Relaxed structures: AlP

In AlP, one Al atom in 24 was replaced by Na or Rh. All runs used one cell of 48 atoms, in which the atoms and the lattice relaxed.

AlP (P63/mmc), relaxed in HSEsol:
{"group": "P6_3/mmc", "cell": {"a": 3.572, "c": 5.677}, "sites": [["Al", "2a", 0, 0, 0], ["P", "2d", "1/3", "2/3", 0.75]]}

Na substituting for Al in AlP (P63/mmc), 1 in 24, relaxed in r2SCAN:
{"group": "R-3", "cell": {"a": 12.502, "c": 17.205}, "sites": [["Al", "3b", 0, 0, 0.5], ["Al", "6c", 0, 0, 0.1641], ["Al", "6c", 0, 0, 0.3321], ["Al", "9d", 0, 0.5, 0.5], ["Al", "9e", 0, 0.5, 0], ["Al", "18f", 0.0031, 0.5032, 0.165], ["Al", "18f", 0.0041, 0.5016, 0.6663], ["Na", "3a", 0, 0, 0], ["P", "18f", 0.0001, 0.8339, 0.5831], ["P", "18f", 0.0002, 0.8335, 0.2517], ["P", "18f", 0.0009, 0.1727, 0.0923], ["P", "18f", 0.0009, 0.6632, 0.7467]]}

Na substituting for Al in AlP (P63/mmc), 1 in 24, relaxed in PBEsol:
{"group": "R-3", "cell": {"a": 12.427, "c": 17.288}, "sites": [["Al", "3b", 0, 0, 0.5], ["Al", "6c", 0, 0, 0.1643], ["Al", "6c", 0, 0, 0.332], ["Al", "9d", 0, 0.5, 0.5], ["Al", "9e", 0, 0.5, 0], ["Al", "18f", 0.0037, 0.5025, 0.1648], ["Al", "18f", 0.0044, 0.502, 0.6662], ["Na", "3a", 0, 0, 0], ["P", "18f", 0.0002, 0.8333, 0.2513], ["P", "18f", 0.0007, 0.6636, 0.7471], ["P", "18f", 0.0009, 0.8346, 0.5836], ["P", "18f", 0.0014, 0.1733, 0.092]]}

Na substituting for Al in AlP (P63/mmc), 1 in 24, relaxed in HSEsol:
{"group": "R-3", "cell": {"a": 12.406, "c": 17.125}, "sites": [["Al", "3b", 0, 0, 0.5], ["Al", "6c", 0, 0, 0.1637], ["Al", "6c", 0, 0, 0.3317], ["Al", "9d", 0, 0.5, 0.5], ["Al", "9e", 0, 0.5, 0], ["Al", "18f", 0.0035, 0.5031, 0.165], ["Al", "18f", 0.0042, 0.5019, 0.6661], ["Na", "3a", 0, 0, 0], ["P", "18f", 0.0003, 0.8334, 0.2514], ["P", "18f", 0.0004, 0.8343, 0.5834], ["P", "18f", 0.0007, 0.6632, 0.7468], ["P", "18f", 0.0011, 0.1729, 0.0921]]}

Na substituting for Al in AlP (P63/mmc), 1 in 24, relaxed in HSE06:
{"group": "R-3", "cell": {"a": 12.467, "c": 17.198}, "sites": [["Al", "3b", 0, 0, 0.5], ["Al", "6c", 0, 0, 0.1637], ["Al", "6c", 0, 0, 0.3318], ["Al", "9d", 0, 0.5, 0.5], ["Al", "9e", 0, 0.5, 0], ["Al", "18f", 0.0034, 0.5032, 0.165], ["Al", "18f", 0.0039, 0.5016, 0.6662], ["Na", "3a", 0, 0, 0], ["P", "18f", 0.0002, 0.8341, 0.5832], ["P", "18f", 0.0003, 0.8335, 0.2516], ["P", "18f", 0.0008, 0.6632, 0.7466], ["P", "18f", 0.001, 0.1729, 0.0925]]}

Rh substituting for Al in AlP (P63/mmc), 1 in 24, relaxed in r2SCAN:
{"group": "R-3", "cell": {"a": 12.478, "c": 16.998}, "sites": [["Al", "3b", 0, 0, 0.5], ["Al", "6c", 0, 0, 0.1621], ["Al", "6c", 0, 0, 0.3319], ["Al", "9d", 0, 0.5, 0.5], ["Al", "9e", 0, 0.5, 0], ["Al", "18f", 0.0007, 0.5005, 0.832], ["Al", "18f", 0.0038, 0.5027, 0.3338], ["P", "18f", 0.0003, 0.8345, 0.2475], ["P", "18f", 0.0004, 0.3359, 0.9147], ["P", "18f", 0.0005, 0.8324, 0.9228], ["P", "18f", 0.0011, 0.1663, 0.416], ["Rh", "3a", 0, 0, 0]]}

Rh substituting for Al in AlP (P63/mmc), 1 in 24, relaxed in PBEsol:
{"group": "R-3", "cell": {"a": 12.423, "c": 17.019}, "sites": [["Al", "3b", 0, 0, 0.5], ["Al", "6c", 0, 0, 0.1614], ["Al", "6c", 0, 0, 0.3318], ["Al", "9d", 0, 0.5, 0.5], ["Al", "9e", 0, 0.5, 0], ["Al", "18f", 0.0012, 0.5001, 0.8316], ["Al", "18f", 0.0052, 0.5035, 0.3339], ["P", "18f", 0.0002, 0.3358, 0.9147], ["P", "18f", 0.0005, 0.835, 0.2471], ["P", "18f", 0.0007, 0.8325, 0.9239], ["P", "18f", 0.0019, 0.1667, 0.4161], ["Rh", "3a", 0, 0, 0]]}

Rh substituting for Al in AlP (P63/mmc), 1 in 24, relaxed in HSEsol:
{"group": "R-3", "cell": {"a": 12.376, "c": 16.934}, "sites": [["Al", "3b", 0, 0, 0.5], ["Al", "6c", 0, 0, 0.162], ["Al", "6c", 0, 0, 0.3319], ["Al", "9d", 0, 0.5, 0.5], ["Al", "9e", 0, 0.5, 0], ["Al", "18f", 0.0012, 0.5003, 0.8316], ["Al", "18f", 0.0047, 0.5032, 0.3338], ["P", "18f", 0.0004, 0.336, 0.9145], ["P", "18f", 0.0004, 0.8348, 0.2472], ["P", "18f", 0.0006, 0.8328, 0.9238], ["P", "18f", 0.0015, 0.1665, 0.416], ["Rh", "3a", 0, 0, 0]]}

Rh substituting for Al in AlP (P63/mmc), 1 in 24, relaxed in HSE06:
{"group": "R-3", "cell": {"a": 12.436, "c": 17.005}, "sites": [["Al", "3b", 0, 0, 0.5], ["Al", "6c", 0, 0, 0.162], ["Al", "6c", 0, 0, 0.3318], ["Al", "9d", 0, 0.5, 0.5], ["Al", "9e", 0, 0.5, 0], ["Al", "18f", 0.001, 0.5004, 0.8318], ["Al", "18f", 0.0043, 0.503, 0.3339], ["P", "18f", 0.0003, 0.336, 0.9145], ["P", "18f", 0.0003, 0.8347, 0.2471], ["P", "18f", 0.0005, 0.8326, 0.9236], ["P", "18f", 0.0014, 0.1664, 0.4159], ["Rh", "3a", 0, 0, 0]]}
